Relaxed structures from a DFT study of the etch step (*Ge)2(*GeCl)GeCl + H2O(g) → (*Ge)2(*GeCl)Ge(OH) + HCl(g) (H2O replacing Cl) on Ge(100)-(2×1), with one Cl on each dimer atom

They can include metastable forms, forms that only their symmetry keeps from distorting, and reference structures, such as a clean host or a free molecule. Many lattices were held, and may come from another functional. Learned potentials proposed many of the starting structures, and made any amorphous part.

A slab (8 Cl, 56 Ge, 18 H and 1 O atoms), relaxed in r2SCAN+rVV10 with the first 32 atoms held:
83
Lattice="11.3135 0 0 0 11.3135 0 0 0 27.5" pbc="T T F"
H 3.676 0.848 6.005
H 9.331 0.846 6
H 4.809 1.98 6.005
H 10.467 1.982 6
H 0.846 3.674 6
H 6.505 3.676 6.005
H 1.982 4.811 6
H 7.637 4.809 6.005
H 3.674 6.503 6
H 9.333 6.505 6.005
H 4.811 7.639 6
H 10.465 7.637 6.005
H 0.848 9.333 6.005
H 6.503 9.331 6
H 1.98 10.465 6.005
H 7.639 10.467 6
Ge 2.828 0 6.937
Ge 8.485 0 6.937
Ge 0 2.828 6.937
Ge 5.657 2.828 6.937
Ge 2.828 5.657 6.937
Ge 8.485 5.657 6.937
Ge 0 8.485 6.937
Ge 5.657 8.485 6.937
Ge 1.414 1.414 8.351
Ge 7.071 1.414 8.351
Ge 4.243 4.243 8.351
Ge 9.899 4.243 8.351
Ge 1.414 7.071 8.351
Ge 7.071 7.071 8.351
Ge 4.243 9.899 8.351
Ge 9.899 9.899 8.351
Ge 11.293 0.024 9.762
Ge 2.805 2.849 9.764
Ge 8.503 2.813 9.764
Ge 0.017 5.636 9.763
Ge 5.64 5.677 9.764
Ge 2.853 8.465 9.762
Ge 8.468 8.5 9.765
Ge 5.678 11.289 9.76
Ge 4.243 1.411 11.093
Ge 7.074 4.246 11.112
Ge 9.899 7.068 11.111
Ge 1.419 9.904 11.092
Ge 9.9 1.424 11.254
Ge 1.409 4.245 11.256
Ge 4.248 7.071 11.255
Ge 7.072 9.892 11.253
Ge 2.831 0 12.475
Ge 5.651 2.824 12.472
Ge 8.487 5.657 12.509
Ge 0.013 8.49 12.47
Ge 8.486 0.001 12.699
Ge 11.303 2.842 12.728
Ge 2.829 5.658 12.704
Ge 5.668 8.476 12.724
Ge 1.479 1.358 14.019
Ge 7 1.465 14.012
Ge 4.311 4.186 14.013
Ge 1.35 7.13 14.018
Ge 9.977 9.85 14.004
Ge 4.183 9.96 14.023
Ge 9.831 4.314 14.08
Ge 7.143 7.004 14.07
Ge 5.126 0.524 15.276
Ge 3.352 2.314 15.27
Ge 7.933 3.325 15.29
Ge 6.154 5.13 15.316
Ge 10.816 6.193 15.327
Ge 9.035 7.997 15.283
Ge 2.309 9.006 15.271
Ge 0.533 10.795 15.271
Cl 5.31 5.671 17.229
O 8.471 5.665 17.171
Cl 8.451 8.761 17.242
Cl 0.025 0.002 17.305
Cl 5.628 0.014 17.314
Cl 8.496 2.579 17.263
Cl 2.829 2.774 17.313
Cl 0.333 5.661 17.253
Cl 2.819 8.553 17.319
H 8.25 6.416 17.738
H 8.674 4.924 17.758

A slab (8 Cl, 56 Ge, 18 H and 1 O atoms), relaxed in r2SCAN+rVV10 with the first 32 atoms held:
83
Lattice="11.3135 0 0 0 11.3135 0 0 0 27.5" pbc="T T F"
H 3.676 0.848 6.005
H 9.331 0.846 6
H 4.809 1.98 6.005
H 10.467 1.982 6
H 0.846 3.674 6
H 6.505 3.676 6.005
H 1.982 4.811 6
H 7.637 4.809 6.005
H 3.674 6.503 6
H 9.333 6.505 6.005
H 4.811 7.639 6
H 10.465 7.637 6.005
H 0.848 9.333 6.005
H 6.503 9.331 6
H 1.98 10.465 6.005
H 7.639 10.467 6
Ge 2.828 0 6.937
Ge 8.485 0 6.937
Ge 0 2.828 6.937
Ge 5.657 2.828 6.937
Ge 2.828 5.657 6.937
Ge 8.485 5.657 6.937
Ge 0 8.485 6.937
Ge 5.657 8.485 6.937
Ge 1.414 1.414 8.351
Ge 7.071 1.414 8.351
Ge 4.243 4.243 8.351
Ge 9.899 4.243 8.351
Ge 1.414 7.071 8.351
Ge 7.071 7.071 8.351
Ge 4.243 9.899 8.351
Ge 9.899 9.899 8.351
Ge 11.299 0.014 9.763
Ge 8.502 2.812 9.765
Ge 2.809 2.851 9.764
Ge 0.018 5.641 9.757
Ge 5.637 5.676 9.762
Ge 2.842 8.469 9.767
Ge 8.469 8.501 9.766
Ge 5.672 11.296 9.754
Ge 4.24 1.409 11.097
Ge 7.055 4.232 11.108
Ge 9.916 7.078 11.111
Ge 1.402 9.886 11.121
Ge 9.907 1.417 11.243
Ge 1.424 4.269 11.246
Ge 7.06 9.9 11.239
Ge 4.229 7.061 11.251
Ge 2.823 0.001 12.478
Ge 5.601 2.852 12.49
Ge 8.488 5.653 12.467
Ge 0.026 8.453 12.532
Ge 0.019 2.845 12.688
Ge 2.809 5.68 12.745
Ge 5.627 8.496 12.693
Ge 8.484 11.309 12.68
Ge 1.485 1.378 14.014
Ge 6.995 1.464 13.967
Ge 9.877 4.326 14.018
Ge 7.155 7.063 13.989
Ge 9.951 9.846 14.002
Ge 4.156 9.955 14.037
Ge 4.237 4.201 14.1
Ge 1.391 7.143 14.16
Ge 6.256 5.1 15.088
Ge 7.99 3.325 15.203
Ge 5.165 0.498 15.255
Ge 3.371 2.256 15.32
Ge 10.778 6.188 15.332
Ge 9.011 7.982 15.283
Ge 0.472 10.852 15.252
Ge 2.272 9.1 15.364
Cl 3.193 5.833 16.318
O 5.887 5.47 16.96
H 4.834 5.6 16.967
Cl 11.136 0.141 17.224
Cl 8.405 8.464 17.3
Cl 5.782 11.297 17.26
Cl 2.899 2.531 17.407
Cl 8.167 3.019 17.36
Cl 11.074 5.63 17.391
H 6.169 4.747 17.549
Cl 2.735 9.002 17.465

A slab (8 Cl, 56 Ge, 18 H and 1 O atoms), relaxed in r2SCAN+rVV10 with the first 32 atoms held:
83
Lattice="11.3135 0 0 0 11.3135 0 0 0 27.5" pbc="T T F"
H 3.676 0.848 6.005
H 9.331 0.846 6
H 4.809 1.98 6.005
H 10.467 1.982 6
H 0.846 3.674 6
H 6.505 3.676 6.005
H 1.982 4.811 6
H 7.637 4.809 6.005
H 3.674 6.503 6
H 9.333 6.505 6.005
H 4.811 7.639 6
H 10.465 7.637 6.005
H 0.848 9.333 6.005
H 6.503 9.331 6
H 1.98 10.465 6.005
H 7.639 10.467 6
Ge 2.828 0 6.937
Ge 8.485 0 6.937
Ge 0 2.828 6.937
Ge 5.657 2.828 6.937
Ge 2.828 5.657 6.937
Ge 8.485 5.657 6.937
Ge 0 8.485 6.937
Ge 5.657 8.485 6.937
Ge 1.414 1.414 8.351
Ge 7.071 1.414 8.351
Ge 4.243 4.243 8.351
Ge 9.899 4.243 8.351
Ge 1.414 7.071 8.351
Ge 7.071 7.071 8.351
Ge 4.243 9.899 8.351
Ge 9.899 9.899 8.351
Ge 11.297 0.015 9.762
Ge 8.498 2.814 9.764
Ge 2.809 2.855 9.765
Ge 0.022 5.64 9.758
Ge 5.631 5.678 9.763
Ge 2.844 8.464 9.765
Ge 8.469 8.502 9.767
Ge 5.673 11.297 9.754
Ge 4.245 1.418 11.096
Ge 7.057 4.241 11.107
Ge 9.913 7.069 11.109
Ge 1.408 9.888 11.111
Ge 9.906 1.421 11.24
Ge 7.058 9.897 11.237
Ge 1.429 4.272 11.255
Ge 4.223 7.057 11.26
Ge 2.831 0 12.465
Ge 5.627 2.844 12.494
Ge 8.485 5.654 12.472
Ge 0.021 8.46 12.515
Ge 8.482 -0.001 12.672
Ge 0.015 2.85 12.686
Ge 5.636 8.482 12.692
Ge 2.82 5.669 12.77
Ge 1.49 1.378 13.993
Ge 7.011 1.464 13.983
Ge 9.861 4.316 14.017
Ge 7.133 7.028 13.999
Ge 9.944 9.846 13.989
Ge 4.164 9.952 14.018
Ge 4.286 4.18 14.097
Ge 1.367 7.151 14.14
Ge 5.167 0.491 15.246
Ge 7.98 3.333 15.226
Ge 6.244 5.116 15.219
Ge 0.466 10.858 15.226
Ge 3.371 2.244 15.311
Ge 10.747 6.197 15.315
Ge 8.985 7.992 15.264
Ge 2.268 9.113 15.336
Cl 3.071 5.775 16.748
O 5.91 5.527 16.968
H 4.402 5.669 17.021
Cl 11.132 0.132 17.201
Cl 5.791 11.293 17.247
Cl 8.424 8.497 17.285
Cl 2.861 2.429 17.398
Cl 8.275 2.964 17.353
Cl 11.033 5.654 17.382
Cl 2.747 9.058 17.437
H 6.323 4.891 17.573

A slab (8 Cl, 56 Ge, 18 H and 1 O atoms), relaxed in r2SCAN+rVV10 with the first 32 atoms held:
83
Lattice="11.3135 0 0 0 11.3135 0 0 0 27.5" pbc="T T F"
H 3.676 0.848 6.005
H 9.331 0.846 6
H 4.809 1.98 6.005
H 10.467 1.982 6
H 0.846 3.674 6
H 6.505 3.676 6.005
H 1.982 4.811 6
H 7.637 4.809 6.005
H 3.674 6.503 6
H 9.333 6.505 6.005
H 4.811 7.639 6
H 10.465 7.637 6.005
H 0.848 9.333 6.005
H 6.503 9.331 6
H 1.98 10.465 6.005
H 7.639 10.467 6
Ge 2.828 0 6.937
Ge 8.485 0 6.937
Ge 0 2.828 6.937
Ge 5.657 2.828 6.937
Ge 2.828 5.657 6.937
Ge 8.485 5.657 6.937
Ge 0 8.485 6.937
Ge 5.657 8.485 6.937
Ge 1.414 1.414 8.351
Ge 7.071 1.414 8.351
Ge 4.243 4.243 8.351
Ge 9.899 4.243 8.351
Ge 1.414 7.071 8.351
Ge 7.071 7.071 8.351
Ge 4.243 9.899 8.351
Ge 9.899 9.899 8.351
Ge 11.293 0.021 9.761
Ge 2.814 2.843 9.764
Ge 8.5 2.814 9.764
Ge 0.021 5.635 9.762
Ge 5.637 5.677 9.762
Ge 2.848 8.467 9.762
Ge 8.467 8.501 9.764
Ge 5.677 11.291 9.763
Ge 4.24 1.405 11.109
Ge 7.071 4.249 11.109
Ge 9.894 7.062 11.105
Ge 1.418 9.905 11.103
Ge 9.893 1.413 11.248
Ge 1.418 4.239 11.249
Ge 4.25 7.079 11.252
Ge 7.063 9.886 11.254
Ge 5.657 2.827 12.48
Ge 8.466 5.674 12.5
Ge 0 8.485 12.469
Ge 2.845 11.292 12.499
Ge 0 2.824 12.701
Ge 2.838 5.658 12.702
Ge 5.656 8.481 12.735
Ge 8.476 11.307 12.703
Ge 1.478 1.351 14.008
Ge 7.005 1.469 14.024
Ge 4.313 4.188 14.028
Ge 9.838 4.303 14.006
Ge 1.351 7.129 14.012
Ge 9.963 9.839 14.015
Ge 7.112 7.015 14.085
Ge 4.201 9.95 14.082
Ge 5.126 0.549 15.3
Ge 3.335 2.322 15.27
Ge 7.983 3.332 15.269
Ge 6.194 5.103 15.309
Ge 10.801 6.165 15.272
Ge 9.035 7.957 15.273
Ge 2.277 9.01 15.273
Ge 0.513 10.804 15.274
O 5.655 8.483 16.095
H 4.959 8.166 16.691
H 6.345 8.811 16.691
Cl 0.01 0 17.308
Cl 2.774 2.842 17.288
Cl 8.55 2.8 17.282
Cl 11.308 5.651 17.305
Cl 2.691 8.448 17.34
Cl 8.622 8.518 17.34
Cl 5.656 0.18 17.368
Cl 5.669 5.471 17.373

A slab (8 Cl, 56 Ge, 18 H and 1 O atoms), relaxed in r2SCAN+rVV10 with the first 32 atoms held:
83
Lattice="11.3135 0 0 0 11.3135 0 0 0 27.5" pbc="T T F"
H 3.676 0.848 6.005
H 9.331 0.846 6
H 4.809 1.98 6.005
H 10.467 1.982 6
H 0.846 3.674 6
H 6.505 3.676 6.005
H 1.982 4.811 6
H 7.637 4.809 6.005
H 3.674 6.503 6
H 9.333 6.505 6.005
H 4.811 7.639 6
H 10.465 7.637 6.005
H 0.848 9.333 6.005
H 6.503 9.331 6
H 1.98 10.465 6.005
H 7.639 10.467 6
Ge 2.828 0 6.937
Ge 8.485 0 6.937
Ge 0 2.828 6.937
Ge 5.657 2.828 6.937
Ge 2.828 5.657 6.937
Ge 8.485 5.657 6.937
Ge 0 8.485 6.937
Ge 5.657 8.485 6.937
Ge 1.414 1.414 8.351
Ge 7.071 1.414 8.351
Ge 4.243 4.243 8.351
Ge 9.899 4.243 8.351
Ge 1.414 7.071 8.351
Ge 7.071 7.071 8.351
Ge 4.243 9.899 8.351
Ge 9.899 9.899 8.351
Ge 11.293 0.024 9.762
Ge 2.805 2.849 9.761
Ge 8.503 2.814 9.766
Ge 0.017 5.636 9.763
Ge 5.642 5.675 9.762
Ge 2.854 8.464 9.762
Ge 8.469 8.498 9.766
Ge 5.68 11.286 9.759
Ge 4.242 1.409 11.088
Ge 7.072 4.247 11.114
Ge 9.897 7.062 11.113
Ge 1.417 9.901 11.091
Ge 9.897 1.419 11.255
Ge 1.407 4.242 11.255
Ge 4.253 7.069 11.253
Ge 7.074 9.891 11.254
Ge 2.83 0 12.471
Ge 5.653 2.816 12.47
Ge 8.484 5.655 12.515
Ge 0.005 8.492 12.467
Ge 8.484 -0.001 12.705
Ge 11.301 2.837 12.727
Ge 2.831 5.655 12.699
Ge 5.672 8.471 12.726
Ge 1.471 1.347 14.017
Ge 7.011 1.477 14.017
Ge 4.296 4.166 14.007
Ge 1.366 7.142 14.003
Ge 9.959 9.831 14.012
Ge 4.187 9.961 14.015
Ge 9.832 4.311 14.079
Ge 7.141 6.999 14.082
Ge 5.135 0.52 15.271
Ge 3.347 2.295 15.268
Ge 7.953 3.324 15.324
Ge 6.149 5.104 15.294
Ge 10.826 6.205 15.288
Ge 9.022 7.986 15.324
Ge 2.312 9.012 15.267
Ge 0.521 10.785 15.269
Cl 8.495 2.488 17.246
Cl 0.281 5.632 17.247
O 8.492 5.659 17.177
Cl 8.479 8.83 17.242
Cl 2.836 2.785 17.308
Cl 5.389 5.666 17.255
Cl 2.817 8.517 17.307
Cl 0.057 11.308 17.31
Cl 5.595 11.312 17.314
H 9.215 5.396 17.76
H 7.752 5.899 17.751

A slab (8 Cl, 56 Ge, 18 H and 1 O atoms), relaxed in r2SCAN+rVV10 with the first 32 atoms held:
83
Lattice="11.3135 0 0 0 11.3135 0 0 0 27.5" pbc="T T F"
H 3.676 0.848 6.005
H 9.331 0.846 6
H 4.809 1.98 6.005
H 10.467 1.982 6
H 0.846 3.674 6
H 6.505 3.676 6.005
H 1.982 4.811 6
H 7.637 4.809 6.005
H 3.674 6.503 6
H 9.333 6.505 6.005
H 4.811 7.639 6
H 10.465 7.637 6.005
H 0.848 9.333 6.005
H 6.503 9.331 6
H 1.98 10.465 6.005
H 7.639 10.467 6
Ge 2.828 0 6.937
Ge 8.485 0 6.937
Ge 0 2.828 6.937
Ge 5.657 2.828 6.937
Ge 2.828 5.657 6.937
Ge 8.485 5.657 6.937
Ge 0 8.485 6.937
Ge 5.657 8.485 6.937
Ge 1.414 1.414 8.351
Ge 7.071 1.414 8.351
Ge 4.243 4.243 8.351
Ge 9.899 4.243 8.351
Ge 1.414 7.071 8.351
Ge 7.071 7.071 8.351
Ge 4.243 9.899 8.351
Ge 9.899 9.899 8.351
Ge 11.292 0.022 9.759
Ge 2.813 2.849 9.764
Ge 8.502 2.811 9.762
Ge 0.025 5.637 9.76
Ge 5.634 5.679 9.766
Ge 2.848 8.465 9.768
Ge 8.464 8.5 9.764
Ge 5.675 11.289 9.76
Ge 4.246 1.412 11.102
Ge 7.068 4.243 11.106
Ge 9.901 7.066 11.101
Ge 1.412 9.904 11.103
Ge 9.897 1.416 11.248
Ge 1.436 4.262 11.253
Ge 4.241 7.07 11.267
Ge 7.049 9.877 11.251
Ge 2.826 0.006 12.481
Ge 5.658 2.824 12.485
Ge 8.488 5.653 12.483
Ge 11.308 8.487 12.478
Ge 0.015 2.847 12.682
Ge 2.842 5.668 12.748
Ge 5.642 8.471 12.746
Ge 8.464 11.298 12.679
Ge 1.471 1.379 14.003
Ge 7.012 1.451 14.009
Ge 9.86 4.302 14.01
Ge 1.347 7.162 14.047
Ge 9.932 9.84 13.999
Ge 4.147 9.964 14.048
Ge 4.334 4.177 14.054
Ge 7.135 6.978 14.05
Ge 8.018 3.294 15.249
Ge 0.458 10.851 15.236
Ge 5.134 0.519 15.279
Ge 3.35 2.305 15.279
Ge 6.248 5.066 15.319
Ge 10.792 6.18 15.282
Ge 9.006 7.963 15.276
Ge 2.229 9.079 15.31
O 4.256 7.091 15.716
H 3.735 6.565 16.341
H 4.788 7.632 16.318
Cl 11.192 0.115 17.231
Cl 8.588 2.721 17.248
Cl 2.824 2.86 17.301
Cl 0.032 5.659 17.306
Cl 8.447 8.492 17.296
Cl 5.657 11.273 17.301
Cl 5.991 5.319 17.464
Cl 2.475 8.826 17.462

A slab (7 Cl, 56 Ge, 17 H and 1 O atoms), relaxed in r2SCAN+rVV10 with the first 32 atoms held:
81
Lattice="11.3135 0 0 0 11.3135 0 0 0 27.5" pbc="T T F"
H 3.676 0.848 6.005
H 9.331 0.846 6
H 4.809 1.98 6.005
H 10.467 1.982 6
H 0.846 3.674 6
H 6.505 3.676 6.005
H 1.982 4.811 6
H 7.637 4.809 6.005
H 3.674 6.503 6
H 9.333 6.505 6.005
H 4.811 7.639 6
H 10.465 7.637 6.005
H 0.848 9.333 6.005
H 6.503 9.331 6
H 1.98 10.465 6.005
H 7.639 10.467 6
Ge 2.828 0 6.937
Ge 8.485 0 6.937
Ge 0 2.828 6.937
Ge 5.657 2.828 6.937
Ge 2.828 5.657 6.937
Ge 8.485 5.657 6.937
Ge 0 8.485 6.937
Ge 5.657 8.485 6.937
Ge 1.414 1.414 8.351
Ge 7.071 1.414 8.351
Ge 4.243 4.243 8.351
Ge 9.899 4.243 8.351
Ge 1.414 7.071 8.351
Ge 7.071 7.071 8.351
Ge 4.243 9.899 8.351
Ge 9.899 9.899 8.351
Ge 11.295 0.02 9.762
Ge 2.808 2.848 9.764
Ge 8.508 2.808 9.764
Ge 0.015 5.638 9.763
Ge 5.636 5.678 9.761
Ge 2.846 8.469 9.765
Ge 8.468 8.502 9.764
Ge 5.677 11.291 9.762
Ge 4.244 1.412 11.1
Ge 7.075 4.246 11.099
Ge 9.895 7.068 11.111
Ge 1.412 9.902 11.108
Ge 9.903 1.412 11.254
Ge 1.409 4.241 11.251
Ge 4.244 7.074 11.251
Ge 7.072 9.895 11.252
Ge 2.828 0.007 12.486
Ge 5.665 2.825 12.468
Ge 8.477 5.656 12.495
Ge 11.311 8.486 12.486
Ge 11.311 2.829 12.717
Ge 2.824 5.657 12.698
Ge 5.661 8.48 12.715
Ge 8.487 11.31 12.709
Ge 1.469 1.35 14.043
Ge 7.015 1.477 14.022
Ge 4.31 4.181 13.996
Ge 9.827 4.296 14.039
Ge 1.348 7.125 14.025
Ge 9.957 9.833 14.038
Ge 4.18 9.957 14.023
Ge 7.12 6.998 14.052
Ge 5.14 0.518 15.272
Ge 3.368 2.313 15.257
Ge 7.94 3.356 15.29
Ge 6.146 5.137 15.309
Ge 10.787 6.173 15.286
Ge 9.001 7.958 15.295
Ge 2.312 8.994 15.28
Ge 0.525 10.78 15.294
O 5.727 5.664 16.954
Cl 0.029 0.004 17.324
Cl 5.651 0.016 17.308
Cl 8.455 2.819 17.32
Cl 2.98 2.948 17.3
Cl 0.012 5.646 17.308
Cl 2.863 8.454 17.294
Cl 8.484 8.482 17.322
H 5.25 4.979 17.442

A slab (7 Cl, 56 Ge, 17 H and 1 O atoms), relaxed in r2SCAN+rVV10 with the first 32 atoms held:
81
Lattice="11.3135 0 0 0 11.3135 0 0 0 27.5" pbc="T T F"
H 3.676 0.848 6.005
H 9.331 0.846 6
H 4.809 1.98 6.005
H 10.467 1.982 6
H 0.846 3.674 6
H 6.505 3.676 6.005
H 1.982 4.811 6
H 7.637 4.809 6.005
H 3.674 6.503 6
H 9.333 6.505 6.005
H 4.811 7.639 6
H 10.465 7.637 6.005
H 0.848 9.333 6.005
H 6.503 9.331 6
H 1.98 10.465 6.005
H 7.639 10.467 6
Ge 2.828 0 6.937
Ge 8.485 0 6.937
Ge 0 2.828 6.937
Ge 5.657 2.828 6.937
Ge 2.828 5.657 6.937
Ge 8.485 5.657 6.937
Ge 0 8.485 6.937
Ge 5.657 8.485 6.937
Ge 1.414 1.414 8.351
Ge 7.071 1.414 8.351
Ge 4.243 4.243 8.351
Ge 9.899 4.243 8.351
Ge 1.414 7.071 8.351
Ge 7.071 7.071 8.351
Ge 4.243 9.899 8.351
Ge 9.899 9.899 8.351
Ge 11.293 0.02 9.761
Ge 2.809 2.848 9.764
Ge 8.504 2.808 9.763
Ge 0.02 5.636 9.763
Ge 5.637 5.676 9.761
Ge 2.846 8.466 9.764
Ge 8.468 8.503 9.762
Ge 5.677 11.296 9.763
Ge 4.246 1.419 11.105
Ge 7.069 4.24 11.102
Ge 9.898 7.068 11.105
Ge 1.411 9.9 11.103
Ge 7.075 9.9 11.249
Ge 9.9 1.413 11.253
Ge 1.412 4.239 11.254
Ge 4.241 7.07 11.25
Ge 2.826 0.005 12.476
Ge 5.656 2.834 12.489
Ge 8.487 5.647 12.48
Ge 11.31 8.486 12.483
Ge 8.486 0.003 12.715
Ge 11.311 2.824 12.716
Ge 2.834 5.646 12.708
Ge 5.662 8.483 12.699
Ge 1.48 1.351 14.034
Ge 7.011 1.483 14.033
Ge 4.32 4.194 14.043
Ge 9.828 4.295 14.037
Ge 7.13 7.002 14.016
Ge 1.349 7.121 14.016
Ge 9.966 9.843 14.037
Ge 4.187 9.966 14.007
Ge 5.133 0.522 15.28
Ge 3.353 2.315 15.282
Ge 7.949 3.358 15.303
Ge 6.178 5.16 15.331
Ge 10.79 6.175 15.283
Ge 9.001 7.959 15.266
Ge 2.327 8.989 15.259
Ge 0.539 10.78 15.295
O 5.774 5.507 17.027
H 5.637 6.447 17.2
Cl 2.834 2.831 17.311
Cl 8.515 2.803 17.31
Cl 11.311 5.681 17.316
Cl 2.942 8.409 17.256
Cl 8.401 8.431 17.293
Cl 0.025 11.283 17.328
Cl 5.65 11.299 17.306

A slab (7 Cl, 56 Ge, 17 H and 1 O atoms), relaxed in r2SCAN+rVV10 with the first 32 atoms held:
81
Lattice="11.3135 0 0 0 11.3135 0 0 0 27.5" pbc="T T F"
H 3.676 0.848 6.005
H 9.331 0.846 6
H 4.809 1.98 6.005
H 10.467 1.982 6
H 0.846 3.674 6
H 6.505 3.676 6.005
H 1.982 4.81 6
H 7.637 4.809 6.005
H 3.674 6.503 6
H 9.333 6.505 6.005
H 4.81 7.639 6
H 10.465 7.637 6.005
H 0.848 9.333 6.005
H 6.503 9.331 6
H 1.98 10.465 6.005
H 7.639 10.467 6
Ge 2.828 0 6.937
Ge 8.485 0 6.937
Ge 0 2.828 6.937
Ge 5.657 2.828 6.937
Ge 2.828 5.657 6.937
Ge 8.485 5.657 6.937
Ge 0 8.485 6.937
Ge 5.657 8.485 6.937
Ge 1.414 1.414 8.351
Ge 7.071 1.414 8.351
Ge 4.243 4.243 8.351
Ge 9.899 4.243 8.351
Ge 1.414 7.071 8.351
Ge 7.071 7.071 8.351
Ge 4.243 9.899 8.351
Ge 9.899 9.899 8.351
Ge 11.295 0.019 9.764
Ge 2.809 2.848 9.763
Ge 8.508 2.807 9.763
Ge 0.015 5.639 9.763
Ge 5.639 5.677 9.762
Ge 2.847 8.468 9.766
Ge 8.469 8.502 9.766
Ge 5.677 11.291 9.762
Ge 4.244 1.412 11.102
Ge 7.078 4.245 11.101
Ge 9.898 7.069 11.114
Ge 1.414 9.902 11.111
Ge 1.41 4.242 11.249
Ge 9.902 1.413 11.255
Ge 4.245 7.072 11.252
Ge 7.072 9.897 11.254
Ge 2.83 0.005 12.492
Ge 5.669 2.823 12.471
Ge 8.482 5.656 12.497
Ge 0.003 8.484 12.492
Ge 11.312 2.831 12.717
Ge 2.826 5.656 12.701
Ge 5.663 8.48 12.716
Ge 8.49 11.311 12.714
Ge 1.471 1.355 14.045
Ge 7.02 1.48 14.03
Ge 4.314 4.182 13.997
Ge 9.832 4.299 14.042
Ge 7.126 7.002 14.05
Ge 1.358 7.127 14.034
Ge 9.962 9.835 14.04
Ge 4.185 9.958 14.031
Ge 5.144 0.522 15.28
Ge 3.37 2.316 15.262
Ge 7.944 3.364 15.295
Ge 6.148 5.147 15.308
Ge 10.794 6.175 15.289
Ge 9.006 7.961 15.297
Ge 2.316 9 15.293
Ge 0.529 10.784 15.295
O 5.71 5.685 16.944
Cl 0.022 0.01 17.323
Cl 5.647 0.025 17.319
Cl 8.458 2.826 17.326
Cl 2.973 2.947 17.305
Cl 0.009 5.653 17.317
Cl 2.846 8.473 17.317
Cl 8.484 8.474 17.325
H 5.162 5.038 17.409

A slab (7 Cl, 56 Ge, 17 H and 1 O atoms), relaxed in r2SCAN+rVV10 with the first 32 atoms held:
81
Lattice="11.3135 0 0 0 11.3135 0 0 0 27.5" pbc="T T F"
H 3.676 0.848 6.005
H 9.331 0.846 6
H 4.809 1.98 6.005
H 10.467 1.982 6
H 0.846 3.674 6
H 6.505 3.676 6.005
H 1.982 4.811 6
H 7.637 4.809 6.005
H 3.674 6.503 6
H 9.333 6.505 6.005
H 4.811 7.639 6
H 10.465 7.637 6.005
H 0.848 9.333 6.005
H 6.503 9.331 6
H 1.98 10.465 6.005
H 7.639 10.467 6
Ge 2.828 0 6.937
Ge 8.485 0 6.937
Ge 0 2.828 6.937
Ge 5.657 2.828 6.937
Ge 2.828 5.657 6.937
Ge 8.485 5.657 6.937
Ge 0 8.485 6.937
Ge 5.657 8.485 6.937
Ge 1.414 1.414 8.351
Ge 7.071 1.414 8.351
Ge 4.243 4.243 8.351
Ge 9.899 4.243 8.351
Ge 1.414 7.071 8.351
Ge 7.071 7.071 8.351
Ge 4.243 9.899 8.351
Ge 9.899 9.899 8.351
Ge 11.294 0.019 9.761
Ge 2.811 2.848 9.763
Ge 8.504 2.81 9.764
Ge 0.019 5.637 9.76
Ge 5.638 5.675 9.762
Ge 2.848 8.466 9.763
Ge 8.468 8.502 9.762
Ge 5.676 11.295 9.761
Ge 4.247 1.417 11.107
Ge 7.072 4.243 11.108
Ge 9.898 7.068 11.104
Ge 1.415 9.9 11.104
Ge 9.9 1.413 11.249
Ge 1.414 4.244 11.248
Ge 7.069 9.896 11.246
Ge 4.244 7.071 11.251
Ge 2.83 0.003 12.482
Ge 5.658 2.832 12.491
Ge 8.483 5.66 12.49
Ge 0 8.483 12.481
Ge 0.004 2.827 12.704
Ge 2.832 5.653 12.707
Ge 5.66 8.483 12.708
Ge 8.486 11.306 12.703
Ge 1.476 1.354 14.027
Ge 7.01 1.461 14.026
Ge 4.31 4.193 14.038
Ge 9.847 4.301 14.025
Ge 7.124 7.007 14.041
Ge 1.353 7.129 14.024
Ge 9.963 9.835 14.026
Ge 4.181 9.959 14.026
Ge 5.133 0.519 15.286
Ge 3.354 2.312 15.279
Ge 7.954 3.355 15.252
Ge 6.186 5.131 15.307
Ge 10.793 6.178 15.282
Ge 9.005 7.962 15.284
Ge 2.304 9.007 15.28
Ge 0.519 10.795 15.28
O 5.812 5.546 16.994
Cl 5.667 0.002 17.313
Cl 11.284 0.033 17.294
Cl 2.858 2.833 17.314
Cl 8.368 2.943 17.347
Cl 11.31 5.648 17.308
Cl 2.835 8.481 17.301
Cl 8.49 8.476 17.316
H 6.282 4.966 17.61
